Relaxed point defects in In2Te3 (Imm2)

Each is one defect in a periodic cell, named by the atoms that it adds and removes. Nearby atoms may have rearranged, and its site needn't be the most stable one. Unless it was free, the lattice is the bulk crystal's, which may come from another functional.

One Te vacancy (In20Te29, charge -2), relaxed in r2SCAN+rVV10:
49
Lattice="10.9423 -6.5903 3.1228 10.9423 6.5903 -3.1228 6.5654 6.5903 9.3683" pbc="T T T"
In 4.292 2.123 -0.104
In 8.793 2.059 -0.072
In 13.044 2.056 -0.079
In 17.562 2.114 -0.095
Te 13.085 8.582 1.197
Te 8.791 4.569 1.273
Te 13.095 4.575 1.262
Te 17.511 4.598 1.288
Te 4.11 -0.004 1.651
Te 8.677 -0.016 1.715
Te 13.267 -0.009 1.708
Te 17.845 -0.005 1.659
In 15.29 8.736 3.05
In 6.569 4.477 3.089
In 10.946 4.478 3.149
In 15.306 4.477 3.079
In 19.773 4.559 3.067
In 10.93 -4.958 3.84
Te 15.322 -1.996 4.416
Te 10.952 -1.884 4.367
Te 6.552 1.948 4.357
Te 10.933 1.936 4.378
Te 15.306 1.968 4.391
Te 19.723 2.008 4.351
Te 15.403 11.157 4.405
Te 15.319 6.611 4.796
Te 10.931 6.622 4.852
Te 19.711 6.629 4.863
In 13.052 -2.025 6.213
In 8.73 2.144 6.224
In 13.095 2.086 6.243
In 17.52 2.106 6.207
In 21.901 2.119 6.204
In 17.505 11.546 6.706
Te 8.691 4.586 7.537
Te 17.512 4.618 7.507
Te 21.878 4.615 7.539
Te 17.48 8.529 7.462
Te 13.111 8.568 7.516
Te 21.875 8.558 7.526
Te 13.156 4.597 7.55
Te 13.345 0.022 8.021
Te 17.607 -0.001 7.958
In 10.883 4.455 9.274
In 24.144 4.467 9.266
In 15.356 4.407 9.388
In 19.673 4.42 9.378
Te 15.458 1.995 10.765
Te 19.535 2.01 10.756

One In vacancy (In19Te30, charge -3), relaxed in r2SCAN+rVV10:
49
Lattice="10.9423 -6.5903 3.1228 10.9423 6.5903 -3.1228 6.5654 6.5903 9.3683" pbc="T T T"
Te 10.999 6.555 -1.298
In 4.227 2.135 -0.074
In 13.108 2.113 -0.055
In 17.628 2.141 -0.096
In 8.754 2.129 -0.049
Te 8.758 4.66 1.242
Te 13.139 4.652 1.232
Te 17.499 4.598 1.33
Te 13.118 8.609 1.269
Te 4.513 0.049 1.708
Te 8.825 0.042 1.713
Te 13.149 0.026 1.713
Te 17.453 0.055 1.7
In 19.821 4.523 3.01
In 15.275 4.424 3.092
In 6.597 4.461 3.095
In 10.955 4.502 3.072
In 15.27 8.717 3.117
Te 10.929 -2.363 4.326
Te 6.552 1.955 4.438
Te 10.944 1.965 4.375
Te 19.664 2.008 4.408
Te 15.302 -2.005 4.468
Te 15.318 1.937 4.456
Te 15.375 11.197 4.466
Te 10.903 6.592 4.847
Te 15.314 6.572 4.83
Te 19.742 6.594 4.834
In 12.949 -2.013 6.161
In 8.763 2.133 6.24
In 21.869 2.109 6.21
In 13.106 2.114 6.262
In 17.52 2.097 6.282
In 17.516 11.098 6.411
Te 13.143 4.634 7.546
Te 21.885 4.609 7.55
Te 17.495 8.448 7.482
Te 13.099 8.596 7.538
Te 21.894 8.592 7.523
Te 8.725 4.62 7.571
Te 17.517 4.596 7.584
Te 13.26 0.016 8.009
Te 17.546 -0.033 8.005
In 15.31 4.411 9.433
In 19.711 4.389 9.437
In 10.928 4.513 9.358
In 24.093 4.508 9.356
Te 19.512 2.012 10.803
Te 15.517 2.059 10.838

One In vacancy (In19Te30, charge -2, atomic moments summing to 0.6 μB), loosely relaxed in r2SCAN+rVV10:
49
Lattice="10.9423 -6.5903 3.1228 10.9423 6.5903 -3.1228 6.5654 6.5903 9.3683" pbc="T T T"
Te 10.979 6.766 -1.587
In 17.639 2.146 -0.112
In 4.221 2.158 -0.105
In 8.74 2.102 -0.023
In 13.127 2.087 -0.03
Te 8.763 4.593 1.331
Te 13.149 4.588 1.314
Te 17.51 4.607 1.311
Te 13.123 8.643 1.299
Te 4.202 0.041 1.693
Te 8.739 -0.003 1.716
Te 13.222 -0.011 1.712
Te 17.721 0.044 1.7
In 19.845 4.537 2.993
In 6.534 4.49 3.132
In 10.964 4.474 3.146
In 15.347 4.455 3.127
In 15.289 8.711 3.121
Te 10.947 -2.356 4.31
Te 10.94 1.923 4.401
Te 6.546 1.968 4.418
Te 19.683 2.043 4.434
Te 15.348 11.205 4.44
Te 15.299 -1.992 4.457
Te 15.318 1.962 4.452
Te 19.729 6.582 4.832
Te 10.927 6.598 4.877
Te 15.314 6.585 4.856
In 12.941 -1.996 6.16
In 8.751 2.108 6.234
In 21.88 2.117 6.24
In 13.1 2.113 6.272
In 17.516 2.119 6.281
In 17.51 11.08 6.313
Te 21.882 4.631 7.549
Te 17.497 8.494 7.515
Te 13.103 8.587 7.542
Te 21.9 8.566 7.533
Te 8.739 4.601 7.558
Te 13.142 4.63 7.562
Te 17.502 4.612 7.585
Te 13.241 0.019 8.014
Te 17.552 -0.001 8.015
In 24.072 4.496 9.348
In 15.318 4.361 9.44
In 19.701 4.37 9.42
In 10.94 4.478 9.357
Te 15.526 2.018 10.835
Te 19.509 2.005 10.784

One interstitial Te atom (In20Te31, charge -2), relaxed in r2SCAN+rVV10:
51
Lattice="10.9423 -6.5903 3.1228 10.9423 6.5903 -3.1228 6.5654 6.5903 9.3683" pbc="T T T"
Te 11.1 6.732 -1.58
In 4.464 2.158 -0.184
In 13.254 2.178 -0.125
In 17.54 2.239 -0.114
In 8.915 2.329 0.079
Te 13.485 4.64 1.144
Te 10.256 4.684 1.064
Te 7.306 4.669 1.172
Te 17.666 4.667 1.315
Te 13.262 8.503 1.28
Te 4.54 0.103 1.627
Te 13.363 0.075 1.633
Te 17.717 0.15 1.642
Te 8.986 0.139 1.747
In 11.132 -4.373 2.887
In 19.85 4.332 3.072
In 15.433 4.456 3.088
In 15.411 8.641 3.175
In 10.236 4.576 3.886
In 7.506 4.608 3.996
Te 15.155 -1.96 4.212
Te 11.074 -1.979 4.409
Te 19.834 1.828 4.421
Te 15.466 1.948 4.404
Te 15.444 11.2 4.39
Te 6.657 1.934 4.52
Te 11.12 1.94 4.501
Te 19.809 6.354 4.931
Te 15.528 6.524 4.898
Te 11.502 6.763 4.963
In 13.281 -2.168 6.234
In 17.651 2.092 6.244
In 22.018 2.11 6.228
In 17.646 11.073 6.198
In 8.897 1.857 6.314
In 13.317 2.059 6.287
Te 17.636 8.545 7.417
Te 22.002 8.567 7.375
Te 8.894 4.482 7.482
Te 13.265 4.624 7.506
Te 22.057 4.65 7.502
Te 17.649 4.659 7.494
Te 13.36 8.61 7.494
Te 13.102 -0.071 7.999
Te 17.098 0.183 8.102
In 11.069 4.527 9.333
In 19.841 4.511 9.31
In 15.46 4.663 9.326
In 24.203 4.536 9.362
Te 19.827 1.919 10.413
Te 15.373 2.165 10.605

One interstitial In atom (In21Te30, charge +3), relaxed in r2SCAN+rVV10:
51
Lattice="10.9423 -6.5903 3.1228 10.9423 6.5903 -3.1228 6.5654 6.5903 9.3683" pbc="T T T"
Te 10.826 6.641 -1.43
In 13.082 2.288 -0.176
In 17.511 2.306 -0.156
In 4.371 2.045 -0.121
In 8.756 2.198 -0.065
Te 13.111 4.715 1.234
Te 17.56 4.739 1.237
Te 13.11 8.588 1.217
Te 8.8 4.696 1.26
Te 12.772 0.059 1.591
Te 17.843 0.071 1.594
Te 4.388 0.041 1.733
Te 8.885 0.087 1.684
In 15.304 0.067 2.739
In 15.331 4.689 2.987
In 15.313 8.783 3.027
In 10.933 -4.407 3.1
In 10.973 4.56 3.12
In 19.682 4.57 3.131
In 6.748 4.543 3.18
Te 6.568 1.987 4.339
Te 10.923 -1.895 4.396
Te 10.897 2.021 4.372
Te 19.726 2.021 4.359
Te 15.325 -2.137 4.569
Te 15.3 2.277 4.562
Te 15.365 6.709 4.818
Te 10.952 6.662 4.871
Te 19.786 6.677 4.87
In 21.915 2.139 6.21
In 8.699 2.165 6.22
In 17.514 11.14 6.158
In 12.956 -2.022 6.332
In 17.662 2.138 6.272
In 12.924 2.175 6.317
Te 17.508 4.698 7.446
Te 17.466 8.606 7.415
Te 8.769 4.689 7.493
Te 13.104 4.706 7.52
Te 21.882 4.703 7.485
Te 26.269 4.699 7.45
Te 21.873 8.546 7.469
Te 13.145 8.56 7.468
Te 13.29 0.088 8.028
Te 17.486 0.06 8.019
In 19.678 4.405 9.232
In 24.091 4.417 9.221
In 10.915 4.525 9.348
In 15.317 4.565 9.295
Te 19.658 1.962 10.611
Te 15.34 2.051 10.586

One interstitial In atom (In21Te30, charge +1), relaxed in r2SCAN+rVV10:
51
Lattice="10.9423 -6.5903 3.1228 10.9423 6.5903 -3.1228 6.5654 6.5903 9.3683" pbc="T T T"
Te 10.992 6.626 -1.421
In 12.973 2.224 -0.152
In 17.588 2.226 -0.135
In 4.376 2.174 0.001
In 8.717 2.157 -0.044
Te 13.052 4.69 1.238
Te 17.606 4.714 1.227
Te 13.122 8.577 1.213
Te 8.768 4.65 1.297
Te 12.758 0.005 1.64
Te 17.913 -0.031 1.596
Te 8.772 0.054 1.719
Te 4.4 0.081 1.772
In 15.327 1.402 1.866
In 15.336 4.463 2.973
In 15.325 8.677 3.036
In 10.931 -4.432 3.091
In 6.567 4.522 3.101
In 10.94 4.538 3.143
In 19.694 4.544 3.146
Te 6.572 1.977 4.336
Te 15.313 11.207 4.303
Te 10.942 -1.939 4.425
Te 15.328 -1.886 4.385
Te 10.93 2.009 4.42
Te 19.693 2.005 4.404
Te 15.313 2.166 4.768
Te 15.322 6.566 4.765
Te 10.969 6.665 4.868
Te 19.74 6.668 4.873
In 13.137 -2.065 6.22
In 21.919 2.142 6.198
In 8.705 2.16 6.219
In 17.469 11.133 6.162
In 12.956 2.14 6.401
In 17.653 2.114 6.385
Te 17.391 8.584 7.387
Te 8.764 4.669 7.522
Te 17.549 4.695 7.491
Te 21.885 4.675 7.51
Te 13.098 8.538 7.505
Te 21.849 8.591 7.498
Te 13.097 4.674 7.579
Te 13.177 -0.014 8.047
Te 17.584 -0.03 8.063
In 19.709 4.433 9.308
In 24.1 4.4 9.254
In 15.352 4.545 9.317
In 10.902 4.558 9.396
Te 15.379 1.998 10.537
Te 19.706 1.97 10.662

Te in place of one In atom (In19Te31, charge +1), relaxed in r2SCAN+rVV10:
50
Lattice="10.9423 -6.5903 3.1228 10.9423 6.5903 -3.1228 6.5654 6.5903 9.3683" pbc="T T T"
Te 11.018 6.535 -1.23
In 4.322 2.09 -0.074
In 17.512 2.085 -0.068
In 8.734 2.07 0.017
In 13.093 2.075 0.023
Te 17.505 4.604 1.247
Te 8.755 4.597 1.283
Te 13.101 4.595 1.308
Te 13.13 8.595 1.3
Te 4.324 0.032 1.744
Te 17.661 0.019 1.733
Te 8.761 -0.036 1.768
Te 13.204 -0.038 1.765
In 6.537 4.458 3.08
In 10.902 4.524 3.146
In 15.324 4.466 3.094
In 15.335 8.682 3.121
Te 10.936 -4.504 3.219
In 19.601 4.507 3.163
Te 15.309 -1.975 4.365
Te 6.548 1.941 4.38
Te 15.29 1.943 4.387
Te 10.907 1.986 4.424
Te 19.677 1.978 4.413
Te 15.329 11.193 4.437
Te 10.929 -1.907 4.523
Te 15.377 6.567 4.858
Te 19.73 6.628 4.881
Te 11.111 6.672 4.865
In 8.706 2.131 6.235
In 17.464 2.112 6.229
In 13.114 2.178 6.221
In 21.863 2.187 6.228
In 13.222 -2.061 6.297
In 17.501 11.03 6.255
Te 17.508 4.618 7.54
Te 13.113 4.666 7.546
Te 21.899 4.678 7.541
Te 13.136 8.55 7.532
Te 17.483 8.526 7.547
Te 21.831 8.554 7.545
Te 8.746 4.626 7.574
Te 17.563 -0.023 7.951
Te 13.102 0.086 8.013
In 10.945 4.482 9.395
In 15.311 4.463 9.354
In 19.698 4.454 9.359
In 24.062 4.48 9.38
Te 19.813 1.838 10.41
Te 15.187 1.858 10.437

In in place of one Te atom (In21Te29, charge -1), relaxed in r2SCAN+rVV10:
50
Lattice="10.9423 -6.5903 3.1228 10.9423 6.5903 -3.1228 6.5654 6.5903 9.3683" pbc="T T T"
In 10.716 6.611 -0.628
In 4.288 2.121 -0.091
In 8.789 2.084 -0.058
In 13.046 2.073 -0.06
In 17.6 2.121 -0.091
Te 13.028 8.56 1.2
Te 13.097 4.567 1.307
Te 17.483 4.597 1.281
Te 8.73 4.553 1.359
Te 3.958 -0.001 1.651
Te 8.647 0.006 1.721
Te 13.348 0.014 1.721
Te 18.061 0.009 1.66
In 19.734 4.552 3.048
In 15.241 8.67 3.04
In 15.309 4.43 3.112
In 6.489 4.452 3.15
In 10.933 4.502 3.18
In 10.92 -4.715 3.335
Te 10.914 -1.883 4.317
Te 15.293 -2.002 4.415
Te 6.501 1.897 4.355
Te 15.29 1.934 4.429
Te 10.914 1.957 4.377
Te 19.656 2.061 4.445
Te 15.378 11.118 4.367
Te 15.302 6.574 4.816
Te 19.756 6.623 4.838
Te 10.941 6.644 4.88
In 13.011 -2.056 6.181
In 8.684 2.124 6.195
In 21.876 2.15 6.244
In 13.058 2.095 6.25
In 17.447 2.118 6.291
In 17.459 11.302 6.489
Te 13.083 4.629 7.52
Te 17.496 4.672 7.499
Te 21.921 4.665 7.538
Te 17.481 8.47 7.465
Te 13.111 8.568 7.535
Te 8.685 4.558 7.56
Te 21.887 8.54 7.558
Te 13.297 -0.006 7.989
Te 17.612 -0.018 8.005
In 10.884 4.437 9.318
In 15.307 4.501 9.325
In 19.683 4.503 9.335
In 24.16 4.467 9.294
Te 15.374 2.018 10.583
Te 19.618 2.026 10.611

In in place of one Te atom (In21Te29, charge -3), relaxed in r2SCAN+rVV10:
50
Lattice="10.9423 -6.5903 3.1228 10.9423 6.5903 -3.1228 6.5654 6.5903 9.3683" pbc="T T T"
Te 11.021 6.673 -1.401
In 13.139 2.119 -0.063
In 4.35 2.125 -0.001
In 8.76 2.135 -0.02
In 17.516 2.123 -0.043
Te 8.787 4.601 1.343
Te 13.144 4.594 1.31
Te 13.126 8.622 1.28
Te 17.525 4.539 1.364
Te 8.723 -0.033 1.703
Te 13.216 -0.03 1.68
Te 17.51 0.003 1.719
Te 4.488 0.002 1.75
In 20.247 4.547 2.823
In 6.542 4.421 3.133
In 15.365 4.385 3.113
In 15.243 8.598 3.119
In 10.983 4.558 3.183
In 10.925 -4.013 3.421
In 10.966 -1.14 3.69
Te 19.654 2.037 4.4
Te 15.33 11.121 4.44
Te 15.32 -2.051 4.507
Te 6.577 1.926 4.48
Te 15.282 1.903 4.469
Te 10.928 2.041 4.492
Te 15.25 6.489 4.884
Te 19.579 6.499 4.869
Te 10.856 6.683 4.906
In 12.569 -2.018 5.966
In 17.544 2.007 6.242
In 21.863 2.095 6.152
In 17.486 11.127 6.313
In 13.126 2.033 6.356
In 8.722 2.055 6.367
Te 21.883 4.609 7.512
Te 17.493 8.524 7.514
Te 21.888 8.505 7.473
Te 13.128 8.551 7.528
Te 17.507 4.524 7.589
Te 8.757 4.603 7.587
Te 13.14 4.603 7.555
Te 13.268 -0.089 8.01
Te 17.529 -0.072 8.033
In 15.312 4.339 9.395
In 19.742 4.346 9.364
In 10.95 4.466 9.397
In 24.052 4.474 9.356
Te 15.35 1.881 10.703
Te 19.667 1.909 10.722

In in place of one Te atom (In21Te29, charge -2, atomic moments summing to 0.6 μB), relaxed in r2SCAN+rVV10:
50
Lattice="10.9423 -6.5903 3.1228 10.9423 6.5903 -3.1228 6.5654 6.5903 9.3683" pbc="T T T"
Te 11.053 6.715 -1.413
In 13.115 2.143 -0.064
In 4.291 2.112 0.029
In 8.752 2.102 0.023
In 17.493 2.105 -0.04
Te 13.084 8.663 1.25
Te 8.749 4.589 1.339
Te 13.169 4.615 1.303
Te 17.644 4.52 1.372
Te 13.337 -0.028 1.656
Te 17.528 0.001 1.745
Te 8.742 -0.082 1.77
Te 4.532 -0.023 1.761
In 20.348 4.337 2.831
In 15.423 4.44 3.095
In 6.487 4.461 3.122
In 10.979 4.552 3.145
In 15.226 8.669 3.08
In 10.744 -4.014 3.361
In 11.12 -1.072 3.541
Te 6.553 1.951 4.449
Te 15.203 -2.047 4.531
Te 15.3 1.947 4.456
Te 19.655 1.929 4.45
Te 10.924 2.046 4.497
Te 15.321 11.148 4.469
Te 19.646 6.394 4.775
Te 15.291 6.56 4.843
Te 10.919 6.624 4.925
In 12.499 -1.917 6.063
In 21.868 2.055 6.192
In 8.691 2.014 6.346
In 17.527 2.049 6.267
In 13.148 2.088 6.33
In 17.495 11.137 6.324
Te 21.9 4.573 7.529
Te 17.472 8.529 7.527
Te 21.857 8.501 7.485
Te 8.746 4.563 7.582
Te 13.145 4.638 7.555
Te 17.505 4.567 7.598
Te 13.104 8.538 7.585
Te 13.273 -0.016 8.029
Te 17.536 -0.046 8.038
In 15.303 4.326 9.39
In 19.745 4.325 9.358
In 10.943 4.458 9.387
In 24.06 4.457 9.396
Te 15.285 1.836 10.644
Te 19.598 1.916 10.758
